Relaxed structures from a DFT study of Zr in place of Hf at the 180° domain wall on (010) in polar orthorhombic (Pca21) Hf0.5Zr0.5O2

They can include metastable forms and reference structures, such as a clean host or a free molecule. Learned potentials proposed many of the starting structures, and made any amorphous part.

The defect with the wall at one place (Hf27O112Zr29), relaxed in r2SCAN+rVV10:
168
Lattice="5.0325 5.3034 0 -5.0325 5.3034 0 0.0008 0.0001 35.5588" pbc="T T T"
O -1.26 1.386 0.218
O -3.792 6.572 0.221
O 1.241 6.572 0.221
O -1.26 6.689 0.218
Hf 0.021 2.832 1.174
Zr -2.497 5.125 1.179
Zr 2.536 5.125 1.179
Hf 0.021 8.135 1.174
O 1.884 3.309 2.141
O 1.884 8.612 2.141
O -0.623 4.596 2.169
O -0.623 9.9 2.169
O -0.612 1.944 2.904
O -3.14 5.963 2.929
O 1.892 5.963 2.929
O -0.612 7.247 2.904
Hf 0.046 0.173 3.895
Hf 0.046 5.476 3.895
Zr -2.47 7.782 3.889
Zr 2.563 7.782 3.889
O -1.206 3.883 4.878
O -3.737 4.068 4.876
O 1.296 4.068 4.876
O -1.206 9.186 4.878
O 1.296 1.417 5.275
O -1.206 6.534 5.273
O 3.827 6.534 5.274
O 1.296 6.72 5.275
Hf 0.046 2.825 6.255
Zr -2.47 5.131 6.261
Zr 2.563 5.131 6.262
Hf 0.047 8.128 6.255
O -3.14 3.311 7.222
O 1.893 3.312 7.222
O -0.612 4.596 7.248
O -0.611 9.899 7.247
O -0.622 1.945 7.982
O -3.148 5.961 8.011
O 1.885 5.961 8.011
O -0.622 7.248 7.982
Hf 0.022 0.181 8.976
Hf 0.022 5.484 8.976
Zr -2.496 7.778 8.971
Zr 2.537 7.778 8.971
O 1.242 3.921 9.93
O -1.258 4.038 9.934
O 3.774 4.038 9.934
O 1.242 9.225 9.93
O 1.27 1.386 10.361
O -1.231 6.574 10.364
O 3.802 6.573 10.364
O 1.27 6.689 10.361
Hf -0.011 2.832 11.317
Zr -2.525 5.127 11.322
Zr 2.507 5.127 11.322
Hf -0.011 8.135 11.317
O -1.871 3.311 12.286
O 0.636 4.595 12.315
O -1.871 8.615 12.286
O 0.636 9.898 12.315
O 0.623 1.943 13.045
O 0.622 7.247 13.045
O -1.881 5.965 13.07
O 3.151 5.965 13.07
Hf -0.039 0.172 14.037
Hf -0.039 5.476 14.038
Zr -2.556 7.785 14.032
Zr 2.476 7.785 14.032
O 1.213 3.877 15.03
O -1.288 4.076 15.029
O 3.744 4.076 15.029
O 1.213 9.18 15.03
O -1.289 1.427 15.414
O -3.819 6.526 15.412
O 1.213 6.526 15.412
O -1.289 6.731 15.414
Hf -0.035 2.82 16.404
Zr -2.552 5.137 16.411
Zr 2.481 5.138 16.41
Hf -0.035 8.124 16.404
O -1.849 3.332 17.396
O 0.657 4.575 17.423
O -1.85 8.635 17.396
O 0.656 9.879 17.423
O 0.654 1.924 18.105
O -1.851 5.983 18.132
O 3.181 5.982 18.132
O 0.654 7.227 18.104
Hf -0.037 0.167 19.123
Hf -0.038 5.472 19.12
Zr -2.556 7.79 19.115
Zr 2.478 7.79 19.115
O 1.212 3.869 20.123
O -1.289 4.085 20.12
O 3.742 4.084 20.122
O 1.212 9.173 20.119
O -1.291 1.434 20.495
O -3.821 6.521 20.494
O 1.21 6.522 20.493
O -1.29 6.738 20.495
Hf -0.038 2.821 21.493
Zr -2.55 5.139 21.498
Zr 2.476 5.138 21.5
Hf -0.036 8.121 21.491
O -1.847 3.335 22.489
O 0.654 4.578 22.512
O -1.841 8.643 22.493
O 0.663 9.877 22.505
O 0.662 1.932 23.19
O -1.854 5.986 23.22
O 3.169 5.991 23.218
O 0.652 7.231 23.195
Zr -0.034 0.161 24.21
Hf -0.04 5.471 24.214
Zr -2.553 7.793 24.209
Zr 2.476 7.79 24.208
O 1.207 3.869 25.213
O -1.293 4.086 25.214
O 3.734 4.079 25.224
O 1.213 9.162 25.226
O -1.298 1.437 25.594
O -3.82 6.526 25.593
O 1.207 6.516 25.585
O -1.292 6.735 25.586
Hf -0.039 2.819 26.586
Zr -2.556 5.135 26.597
Zr 2.474 5.138 26.596
Hf -0.04 8.118 26.591
O -1.85 3.333 27.582
O 0.653 4.574 27.607
O -1.852 8.633 27.583
O 0.653 9.877 27.606
O 0.655 1.922 28.289
O -1.849 5.983 28.314
O 3.182 5.982 28.315
O 0.658 7.224 28.288
Hf -0.035 0.167 29.306
Hf -0.035 5.47 29.307
Zr -2.553 7.788 29.3
Zr 2.482 7.787 29.3
O 1.213 3.874 30.299
O -1.288 4.078 30.297
O 3.744 4.078 30.297
O 1.214 9.176 30.297
O -1.288 1.423 30.682
O -3.82 6.527 30.681
O 1.213 6.527 30.681
O -1.289 6.726 30.682
Hf -0.039 2.823 31.673
Zr -2.556 5.132 31.678
Zr 2.477 5.132 31.678
Hf -0.039 8.126 31.672
O -1.881 3.312 32.64
O -1.881 8.616 32.64
O 0.623 4.594 32.665
O 0.623 9.897 32.665
O 0.636 1.942 33.395
O -1.871 5.962 33.424
O 3.162 5.962 33.424
O 0.636 7.245 33.395
Hf -0.011 0.179 34.392
Hf -0.011 5.483 34.392
Zr -2.525 7.777 34.387
Zr 2.507 7.777 34.387
O -1.231 3.921 35.346
O -3.763 4.037 35.349
O 1.269 4.037 35.349
O -1.231 9.225 35.346

The defect with the wall at one place (Hf27O112Zr29), relaxed in r2SCAN+rVV10:
168
Lattice="5.0325 5.3034 0 -5.0325 5.3034 0 0.0008 0.0001 35.5588" pbc="T T T"
O -1.207 1.382 0.212
O -3.739 6.57 0.215
O 1.294 6.57 0.215
O -1.207 6.686 0.211
Hf 0.074 2.828 1.168
Zr -2.444 5.123 1.173
Zr 2.588 5.122 1.173
Hf 0.074 8.132 1.168
O -3.099 3.307 2.137
O 1.933 3.308 2.137
O -0.574 4.591 2.165
O -0.574 9.894 2.165
O -0.561 1.94 2.895
O -3.089 5.961 2.92
O 1.944 5.961 2.92
O -0.561 7.243 2.895
Hf 0.101 0.169 3.888
Hf 0.101 5.472 3.888
Zr -2.414 7.781 3.882
Zr 2.618 7.781 3.882
O -1.152 3.874 4.88
O -3.683 4.073 4.878
O 1.35 4.073 4.879
O -1.152 9.177 4.879
O -1.151 1.219 5.262
O 1.35 1.424 5.263
O -1.151 6.522 5.262
O 1.35 6.728 5.263
Hf 0.096 2.817 6.253
Zr -2.42 5.134 6.26
Zr 2.613 5.134 6.26
Hf 0.097 8.121 6.253
O -3.121 3.328 7.245
O 1.911 3.329 7.245
O -0.596 4.571 7.272
O -0.595 9.876 7.271
O -0.592 1.921 7.953
O -3.12 5.979 7.98
O 1.912 5.98 7.98
O -0.593 7.225 7.952
Hf 0.098 0.165 8.971
Hf 0.098 5.47 8.969
Zr -2.417 7.787 8.964
Zr 2.617 7.788 8.964
O -1.151 3.868 9.972
O -3.682 4.082 9.97
O 1.35 4.083 9.968
O -1.151 9.17 9.967
O -1.15 1.215 10.341
O 1.352 1.432 10.343
O -1.149 6.52 10.342
O 1.352 6.736 10.342
Hf 0.101 2.82 11.342
Zr -2.415 5.137 11.347
Zr 2.612 5.138 11.347
Hf 0.099 8.12 11.339
O -3.128 3.339 12.342
O 1.91 3.334 12.337
O -0.593 4.578 12.36
O -0.602 9.877 12.351
O -0.601 1.931 13.036
O -0.588 7.23 13.043
O -3.109 5.989 13.067
O 1.915 5.985 13.069
Zr 0.096 0.16 14.059
Hf 0.101 5.47 14.061
Zr -2.413 7.789 14.056
Zr 2.617 7.793 14.058
O -1.144 3.869 15.062
O -3.671 4.079 15.072
O 1.356 4.087 15.062
O -1.15 9.163 15.074
O -1.149 1.223 15.44
O 1.361 1.439 15.441
O -1.144 6.517 15.433
O 1.356 6.735 15.436
Hf 0.104 2.82 16.436
Zr -2.41 5.139 16.445
Zr 2.619 5.137 16.445
Hf 0.105 8.119 16.44
O -3.115 3.331 17.431
O 1.914 3.334 17.431
O -0.59 4.576 17.454
O -0.589 9.879 17.455
O -0.59 1.924 18.137
O -0.593 7.226 18.136
O -3.118 5.984 18.164
O 1.913 5.985 18.163
Zr -2.416 7.79 19.149
Zr 2.618 7.789 19.15
Hf 0.1 0.169 19.155
Hf 0.1 5.472 19.156
O -1.148 3.876 20.148
O -3.679 4.08 20.146
O 1.353 4.08 20.147
O -1.148 9.179 20.148
O -1.147 1.226 20.53
O 1.354 1.426 20.532
O -1.148 6.529 20.531
O 1.354 6.729 20.532
Hf 0.105 2.825 21.523
Zr -2.412 5.135 21.529
Zr 2.621 5.135 21.529
Hf 0.104 8.128 21.522
O -3.086 3.315 22.49
O 1.946 3.315 22.49
O -0.558 4.596 22.516
O -0.558 9.899 22.516
O -0.571 1.944 23.246
O -0.571 7.248 23.246
O -3.097 5.965 23.275
O 1.936 5.965 23.275
Hf 0.076 0.181 24.244
Hf 0.076 5.485 24.244
Zr -2.442 7.779 24.238
Zr 2.59 7.78 24.238
O 1.296 3.922 25.197
O -1.205 4.038 25.201
O 3.828 4.038 25.201
O 1.296 9.226 25.197
O -1.177 1.27 25.63
O -1.177 6.574 25.63
O -3.709 6.69 25.628
O 1.324 6.69 25.628
Hf 0.043 2.832 26.584
Zr -2.472 5.126 26.59
Zr 2.561 5.126 26.589
Hf 0.043 8.136 26.584
O -1.819 3.309 27.551
O -4.346 4.595 27.58
O 0.687 4.595 27.58
O -1.819 8.612 27.55
O 0.677 1.943 28.314
O -1.828 5.963 28.339
O 3.204 5.963 28.339
O 0.677 7.247 28.314
Hf 0.018 0.172 29.306
Hf 0.018 5.476 29.306
Zr -2.498 7.782 29.299
Zr 2.534 7.782 29.299
O 1.27 3.881 30.288
O -1.232 4.067 30.287
O 3.801 4.067 30.287
O 1.27 9.184 30.288
O -1.231 1.415 30.685
O -3.762 6.533 30.683
O 1.27 6.533 30.683
O -1.232 6.719 30.685
Hf 0.018 2.823 31.666
Zr -2.499 5.129 31.671
Zr 2.533 5.129 31.672
Hf 0.018 8.126 31.666
O -1.829 3.309 32.632
O -1.829 8.613 32.632
O -4.358 4.594 32.658
O 0.675 4.593 32.658
O 0.687 1.942 33.392
O -1.821 5.958 33.42
O 3.211 5.958 33.42
O 0.686 7.245 33.392
Hf 0.041 0.177 34.387
Hf 0.041 5.481 34.387
Zr -2.473 7.774 34.381
Zr 2.56 7.774 34.381
O -1.178 3.918 35.34
O -3.71 4.035 35.343
O 1.323 4.035 35.344
O -1.178 9.221 35.34

The defect with the wall at one place (Hf27O112Zr29), relaxed in r2SCAN+rVV10:
168
Lattice="5.0325 5.3034 0 -5.0325 5.3034 0 0.0008 0.0001 35.5588" pbc="T T T"
O -1.26 1.384 0.216
O -3.792 6.571 0.22
O 1.24 6.571 0.22
O -1.26 6.688 0.216
Hf 0.021 2.83 1.172
Zr -2.497 5.124 1.178
Zr 2.535 5.124 1.178
Hf 0.021 8.134 1.172
O 1.883 3.307 2.139
O 1.884 8.61 2.139
O -0.623 4.594 2.167
O -0.623 9.898 2.167
O -0.612 1.942 2.902
O -3.14 5.961 2.927
O 1.892 5.961 2.927
O -0.612 7.246 2.902
Hf 0.046 0.171 3.893
Hf 0.046 5.475 3.893
Zr -2.47 7.781 3.887
Zr 2.562 7.781 3.887
O -1.206 3.881 4.876
O -3.737 4.067 4.874
O 1.295 4.066 4.874
O -1.206 9.184 4.876
O 1.296 1.415 5.273
O -1.206 6.532 5.271
O 3.827 6.533 5.271
O 1.296 6.718 5.273
Hf 0.046 2.823 6.253
Zr -2.47 5.129 6.26
Zr 2.562 5.129 6.26
Hf 0.046 8.126 6.253
O -3.14 3.31 7.22
O 1.892 3.31 7.22
O -0.612 4.594 7.245
O -0.612 9.897 7.245
O -0.623 1.942 7.98
O -3.148 5.959 8.008
O 1.885 5.959 8.008
O -0.622 7.246 7.98
Hf 0.022 0.179 8.974
Hf 0.022 5.482 8.975
Zr -2.496 7.776 8.969
Zr 2.536 7.776 8.969
O 1.242 3.919 9.928
O -1.259 4.036 9.931
O 3.774 4.036 9.931
O 1.242 9.223 9.928
O 1.27 1.384 10.358
O -1.231 6.572 10.362
O 3.801 6.572 10.362
O 1.27 6.687 10.358
Hf -0.011 2.83 11.315
Zr -2.525 5.125 11.32
Zr 2.508 5.125 11.321
Hf -0.011 8.134 11.315
O -1.871 3.309 12.284
O 0.637 4.593 12.312
O -1.871 8.613 12.284
O 0.636 9.897 12.312
O 0.623 1.942 13.043
O 0.623 7.245 13.042
O -1.88 5.963 13.068
O 3.152 5.962 13.069
Hf -0.038 0.17 14.037
Hf -0.038 5.475 14.035
Zr -2.556 7.783 14.03
Zr 2.477 7.783 14.03
O 1.215 3.876 15.029
O -1.286 4.074 15.025
O 3.745 4.074 15.027
O 1.216 9.179 15.025
O -1.288 1.425 15.413
O -3.818 6.525 15.411
O 1.213 6.526 15.411
O -1.287 6.73 15.412
Hf -0.035 2.821 16.402
Zr -2.546 5.136 16.409
Zr 2.48 5.135 16.409
Hf -0.033 8.121 16.401
O -1.848 3.332 17.397
O 0.654 4.579 17.42
O -1.842 8.641 17.402
O 0.664 9.878 17.412
O 0.66 1.933 18.102
O -1.856 5.982 18.134
O 3.167 5.988 18.131
O 0.648 7.232 18.108
Zr -0.035 0.16 19.121
Hf -0.04 5.469 19.124
Zr -2.554 7.791 19.12
Zr 2.476 7.788 19.119
O 1.207 3.868 20.124
O -1.293 4.085 20.125
O 3.735 4.079 20.136
O 1.213 9.161 20.137
O -1.299 1.437 20.505
O -3.821 6.525 20.503
O 1.207 6.515 20.495
O -1.292 6.735 20.498
Hf -0.039 2.817 21.498
Zr -2.556 5.136 21.508
Zr 2.473 5.138 21.507
Hf -0.041 8.117 21.502
O -1.848 3.334 22.496
O 0.655 4.571 22.52
O -1.85 8.635 22.498
O 0.656 9.874 22.521
O 0.655 1.92 23.197
O -1.849 5.983 23.223
O 3.182 5.983 23.224
O 0.658 7.221 23.197
Hf -0.04 0.165 24.217
Hf -0.04 5.468 24.218
Zr -2.557 7.788 24.211
Zr 2.477 7.789 24.211
O 1.208 3.866 25.217
O -1.293 4.084 25.217
O 3.74 4.084 25.218
O 1.209 9.169 25.217
O -1.293 1.432 25.589
O -3.824 6.518 25.589
O 1.209 6.518 25.588
O -1.292 6.735 25.589
Hf -0.04 2.817 26.588
Zr -2.558 5.136 26.595
Zr 2.475 5.136 26.595
Hf -0.04 8.12 26.588
O -1.853 3.328 27.579
O 0.653 4.573 27.606
O -1.853 8.632 27.579
O 0.653 9.876 27.606
O 0.655 1.92 28.287
O -1.851 5.981 28.314
O 3.182 5.981 28.314
O 0.655 7.224 28.287
Hf -0.036 0.166 29.306
Hf -0.036 5.47 29.305
Zr -2.553 7.786 29.299
Zr 2.479 7.786 29.299
O 1.212 3.872 30.297
O -1.289 4.077 30.296
O 3.743 4.077 30.296
O 1.212 9.176 30.297
O -1.289 1.422 30.681
O -3.821 6.526 30.68
O 1.212 6.526 30.68
O -1.289 6.726 30.681
Hf -0.04 2.822 31.671
Zr -2.557 5.131 31.677
Zr 2.475 5.131 31.677
Hf -0.04 8.125 31.671
O -1.882 3.311 32.639
O -1.882 8.614 32.639
O 0.622 4.593 32.664
O 0.622 9.896 32.664
O 0.635 1.941 33.394
O -1.872 5.961 33.423
O 3.161 5.961 33.423
O 0.635 7.244 33.394
Hf -0.012 0.178 34.391
Hf -0.012 5.482 34.392
Zr -2.526 7.776 34.386
Zr 2.506 7.776 34.386
O -1.231 3.92 35.344
O -3.763 4.035 35.348
O 1.269 4.035 35.348
O -1.231 9.223 35.344

The defect with the wall at one place (Hf27O112Zr29), relaxed in r2SCAN+rVV10:
168
Lattice="5.0325 5.3034 0 -5.0325 5.3034 0 0.0008 0.0001 35.5588" pbc="T T T"
O -1.261 1.384 0.216
O -3.793 6.571 0.219
O 1.24 6.571 0.22
O -1.261 6.688 0.216
Hf 0.02 2.83 1.172
Zr -2.497 5.124 1.178
Zr 2.535 5.124 1.178
Hf 0.02 8.133 1.173
O 1.88 3.309 2.141
O 1.88 8.612 2.141
O -0.626 4.593 2.17
O -0.627 9.896 2.17
O -0.614 1.941 2.9
O -3.141 5.962 2.925
O 1.891 5.962 2.925
O -0.614 7.244 2.9
Hf 0.048 0.17 3.893
Hf 0.048 5.473 3.893
Zr -2.468 7.782 3.887
Zr 2.565 7.782 3.886
O -1.204 3.875 4.883
O -3.735 4.073 4.882
O 1.297 4.073 4.883
O -1.204 9.178 4.883
O 1.297 1.424 5.269
O -1.204 6.524 5.267
O 3.828 6.524 5.268
O 1.297 6.727 5.269
Hf 0.044 2.818 6.258
Zr -2.471 5.133 6.264
Zr 2.561 5.133 6.264
Hf 0.044 8.121 6.258
O 1.862 3.326 7.247
O 1.862 8.63 7.247
O -0.643 4.574 7.274
O -0.643 9.878 7.273
O -0.643 1.923 7.96
O -3.17 5.978 7.987
O 1.863 5.978 7.987
O -0.643 7.226 7.96
Hf 0.044 0.166 8.975
Hf 0.044 5.469 8.976
Zr -2.471 7.785 8.969
Zr 2.561 7.785 8.969
O -1.204 3.873 9.967
O -3.735 4.075 9.965
O 1.297 4.075 9.965
O -1.204 9.176 9.967
O 1.297 1.422 10.351
O -1.204 6.526 10.351
O 3.829 6.526 10.351
O 1.298 6.725 10.351
Hf 0.048 2.821 11.341
Zr -2.468 5.131 11.347
Zr 2.565 5.13 11.347
Hf 0.049 8.125 11.341
O -3.14 3.31 12.308
O 1.891 3.311 12.309
O -0.613 4.593 12.334
O -0.613 9.896 12.335
O -0.625 1.94 13.065
O -3.151 5.961 13.093
O 1.881 5.961 13.093
O -0.626 7.244 13.065
Hf 0.022 0.177 14.064
Hf 0.022 5.482 14.061
Zr -2.497 7.776 14.057
Zr 2.536 7.776 14.056
O 1.244 3.922 15.018
O -1.257 4.036 15.019
O 3.775 4.035 15.021
O 1.245 9.224 15.014
O 1.271 1.385 15.446
O 1.27 6.688 15.446
O -1.23 6.574 15.45
O 3.802 6.572 15.451
Hf -0.011 2.833 16.403
Zr -2.521 5.125 16.41
Zr 2.506 5.125 16.41
Hf -0.01 8.132 16.402
O -1.869 3.313 17.376
O 0.633 4.599 17.4
O -1.865 8.621 17.38
O 0.642 9.899 17.391
O 0.629 1.953 18.132
O 0.617 7.252 18.137
O -1.886 5.965 18.162
O 3.138 5.97 18.16
Zr -0.034 0.166 19.126
Hf -0.041 5.475 19.129
Zr -2.554 7.787 19.125
Zr 2.476 7.784 19.125
O 1.21 3.877 20.121
O -1.29 4.077 20.122
O 3.738 4.071 20.132
O 1.216 9.17 20.134
O -1.295 1.431 20.514
O -3.817 6.532 20.512
O 1.21 6.522 20.504
O -1.289 6.728 20.507
Hf -0.036 2.82 21.499
Zr -2.552 5.135 21.508
Zr 2.477 5.137 21.507
Hf -0.037 8.119 21.502
O -1.849 3.332 22.494
O 0.654 4.573 22.518
O -1.85 8.634 22.496
O 0.655 9.876 22.519
O 0.652 1.923 23.201
O -1.851 5.982 23.227
O 3.179 5.981 23.228
O 0.655 7.224 23.201
Hf -0.04 0.166 24.217
Hf -0.039 5.469 24.219
Zr -2.557 7.788 24.212
Zr 2.477 7.788 24.212
O 1.209 3.868 25.217
O -1.292 4.083 25.218
O 3.741 4.084 25.218
O 1.21 9.17 25.217
O -1.292 1.432 25.591
O -3.823 6.519 25.59
O 1.21 6.519 25.59
O -1.292 6.734 25.59
Hf -0.039 2.817 26.589
Zr -2.557 5.136 26.595
Zr 2.476 5.136 26.596
Hf -0.039 8.121 26.589
O -1.853 3.329 27.58
O 0.653 4.573 27.607
O -1.853 8.632 27.58
O 0.653 9.877 27.607
O 0.655 1.921 28.288
O -1.851 5.981 28.315
O 3.182 5.981 28.315
O 0.655 7.224 28.288
Hf -0.036 0.167 29.306
Hf -0.036 5.47 29.306
Zr -2.553 7.787 29.299
Zr 2.479 7.787 29.299
O 1.212 3.872 30.298
O -1.29 4.077 30.296
O 3.743 4.077 30.296
O 1.212 9.176 30.298
O -1.29 1.423 30.681
O -3.821 6.527 30.68
O 1.212 6.527 30.68
O -1.29 6.726 30.681
Hf -0.041 2.822 31.672
Zr -2.557 5.131 31.677
Zr 2.475 5.131 31.677
Hf -0.041 8.126 31.672
O -1.883 3.311 32.639
O -1.883 8.615 32.639
O 0.622 4.593 32.665
O 0.622 9.897 32.665
O 0.635 1.941 33.394
O -1.872 5.961 33.423
O 3.16 5.961 33.423
O 0.635 7.245 33.394
Hf -0.012 0.178 34.392
Hf -0.012 5.482 34.392
Zr -2.527 7.776 34.386
Zr 2.506 7.776 34.386
O -1.232 3.92 35.345
O -3.763 4.036 35.349
O 1.269 4.036 35.349
O -1.232 9.223 35.345

The defect with the wall at one place (Hf27O112Zr29), relaxed in r2SCAN+rVV10:
168
Lattice="5.0325 5.3034 0 -5.0325 5.3034 0 0.0008 0.0001 35.5588" pbc="T T T"
O -1.207 1.384 0.21
O -3.738 6.572 0.214
O 1.294 6.572 0.214
O -1.207 6.688 0.21
Hf 0.074 2.83 1.167
Zr -2.444 5.125 1.173
Zr 2.589 5.125 1.172
Hf 0.074 8.133 1.167
O -3.098 3.309 2.136
O 1.934 3.309 2.136
O -0.573 4.592 2.165
O -0.573 9.896 2.165
O -0.56 1.941 2.895
O -3.088 5.963 2.92
O 1.945 5.963 2.92
O -0.56 7.244 2.894
Hf 0.103 0.17 3.888
Hf 0.103 5.473 3.887
Zr -2.413 7.782 3.881
Zr 2.619 7.782 3.881
O -1.15 3.874 4.88
O -3.681 4.074 4.879
O 1.352 4.074 4.879
O -1.15 9.178 4.879
O -1.15 1.22 5.262
O 1.352 1.425 5.264
O -1.15 6.524 5.262
O 1.352 6.728 5.263
Hf 0.098 2.817 6.253
Zr -2.417 5.134 6.26
Zr 2.615 5.134 6.26
Hf 0.098 8.12 6.254
O -3.119 3.328 7.246
O 1.913 3.328 7.246
O -0.592 4.572 7.273
O -0.592 9.875 7.272
O -0.591 1.921 7.954
O -3.118 5.979 7.981
O 1.915 5.979 7.981
O -0.591 7.224 7.954
Hf 0.101 0.165 8.971
Hf 0.101 5.468 8.971
Zr -2.414 7.787 8.965
Zr 2.619 7.787 8.965
O -1.147 3.866 9.971
O -3.678 4.082 9.97
O 1.354 4.082 9.97
O -1.147 9.169 9.971
O -1.147 1.214 10.343
O 1.354 1.43 10.344
O -1.147 6.518 10.343
O 1.354 6.734 10.344
Hf 0.102 2.816 11.343
Zr -2.414 5.135 11.349
Zr 2.619 5.135 11.349
Hf 0.102 8.12 11.342
O -3.117 3.327 12.334
O 1.915 3.327 12.333
O -0.591 4.572 12.36
O -0.59 9.877 12.36
O -0.592 1.921 13.043
O -0.593 7.224 13.041
O -3.119 5.979 13.07
O 1.913 5.98 13.07
Hf 0.098 0.165 14.062
Hf 0.097 5.47 14.058
Zr -2.417 7.786 14.055
Zr 2.616 7.787 14.054
O -1.151 3.873 15.054
O -3.681 4.075 15.053
O 1.35 4.076 15.05
O -1.151 9.175 15.05
O -1.149 1.223 15.437
O -1.149 6.527 15.435
O -3.68 6.725 15.438
O 1.352 6.726 15.438
Hf 0.104 2.824 16.427
Zr -2.411 5.13 16.435
Zr 2.613 5.132 16.432
Hf 0.102 8.123 16.427
O -3.094 3.318 17.404
O 1.944 3.313 17.399
O -0.557 4.598 17.42
O -0.568 9.898 17.413
O -0.577 1.954 18.152
O -3.084 5.968 18.182
O 1.939 5.962 18.184
O -0.566 7.251 18.156
Zr 0.069 0.177 19.146
Zr -2.442 7.779 19.15
Hf 0.075 5.482 19.154
Zr 2.586 7.778 19.151
O 1.293 3.923 20.107
O -1.207 4.039 20.11
O 3.822 4.031 20.12
O 1.299 9.214 20.123
O -1.181 1.276 20.547
O -1.176 6.572 20.541
O -3.703 6.694 20.545
O 1.322 6.683 20.539
Hf 0.043 2.833 21.497
Zr -2.472 5.126 21.503
Zr 2.559 5.126 21.505
Hf 0.043 8.132 21.499
O -1.814 3.313 22.468
O -4.342 4.593 22.497
O 0.691 4.594 22.496
O -1.815 8.616 22.471
O 0.676 1.943 23.226
O -1.826 5.965 23.25
O 0.679 7.245 23.226
O 3.205 5.965 23.251
Hf 0.015 0.172 24.218
Hf 0.015 5.476 24.219
Zr -2.502 7.784 24.212
Zr 2.533 7.785 24.212
O 1.268 3.877 25.209
O -1.233 4.075 25.208
O 3.799 4.075 25.209
O 1.268 9.18 25.209
O -1.234 1.426 25.594
O -3.765 6.526 25.593
O 1.268 6.527 25.593
O -1.234 6.729 25.594
Hf 0.02 2.82 26.582
Zr -2.498 5.135 26.589
Zr 2.535 5.136 26.59
Hf 0.02 8.123 26.583
O -1.798 3.328 27.572
O -4.326 4.576 27.599
O 0.707 4.576 27.599
O -1.799 8.631 27.572
O 0.707 1.924 28.285
O -1.799 5.98 28.312
O 3.234 5.98 28.312
O 0.707 7.228 28.285
Hf 0.019 0.168 29.3
Hf 0.019 5.471 29.3
Zr -2.498 7.787 29.294
Zr 2.535 7.787 29.294
O 1.268 3.874 30.291
O -1.234 4.077 30.29
O 3.799 4.077 30.29
O 1.268 9.178 30.291
O -1.234 1.423 30.676
O -3.765 6.528 30.675
O 1.267 6.528 30.675
O -1.234 6.726 30.676
Hf 0.015 2.823 31.665
Zr -2.502 5.132 31.671
Zr 2.531 5.132 31.671
Hf 0.015 8.127 31.665
O -1.827 3.312 32.633
O -1.827 8.616 32.633
O -4.356 4.594 32.659
O 0.677 4.594 32.659
O 0.69 1.942 33.388
O -1.817 5.962 33.417
O 3.215 5.962 33.417
O 0.69 7.245 33.389
Hf 0.042 0.179 34.386
Hf 0.042 5.482 34.386
Zr -2.472 7.776 34.38
Zr 2.56 7.777 34.38
O -1.178 3.92 35.339
O -3.709 4.036 35.343
O 1.323 4.036 35.343
O -1.178 9.224 35.34
